Relaxed crystal structures

TaRuAs (F-43m), relaxed in r2SCAN:
{"group": "F-43m", "cell": {"a": 5.934}, "sites": [["Ta", "4b", 0.5, 0.5, 0.5], ["Ru", "4c", 0.25, 0.25, 0.25], ["As", "4a", 0, 0, 0]]}

VRuAs (F-43m), relaxed in PBEsol:
{"group": "F-43m", "cell": {"a": 5.72}, "sites": [["V", "4b", 0.5, 0.5, 0.5], ["Ru", "4c", 0.25, 0.25, 0.25], ["As", "4a", 0, 0, 0]]}

TaRuAs (F-43m), relaxed in PBEsol:
{"group": "F-43m", "cell": {"a": 5.907}, "sites": [["Ta", "4b", 0.5, 0.5, 0.5], ["Ru", "4c", 0.25, 0.25, 0.25], ["As", "4a", 0, 0, 0]]}

TiMoRu2As2 (P-4m2), relaxed in r2SCAN:
{"group": "P-4m2", "cell": {"a": 4.147, "c": 5.832}, "sites": [["Ti", "1a", 0, 0, 0], ["Mo", "1c", 0.5, 0.5, 0.5], ["As", "1b", 0.5, 0.5, 0], ["As", "1d", 0, 0, 0.5], ["Ru", "2g", 0, 0.5, 0.2595]]}

TiMoRu2As2 (R3m), relaxed in r2SCAN:
{"group": "R3m", "cell": {"a": 4.143, "c": 20.235}, "sites": [["Ti", "3a", 0, 0, 0], ["Mo", "3a", 0, 0, 0.5002], ["Ru", "3a", 0, 0, 0.1282], ["Ru", "3a", 0, 0, 0.6219], ["As", "3a", 0, 0, 0.2534], ["As", "3a", 0, 0, 0.7474]]}

TiCrRu2As2 (R3m), relaxed in r2SCAN:
{"group": "R3m", "cell": {"a": 4.095, "c": 19.872}, "sites": [["Ti", "3a", 0, 0, 0], ["Cr", "3a", 0, 0, 0.5002], ["Ru", "3a", 0, 0, 0.1293], ["Ru", "3a", 0, 0, 0.6185], ["As", "3a", 0, 0, 0.2527], ["As", "3a", 0, 0, 0.748]]}
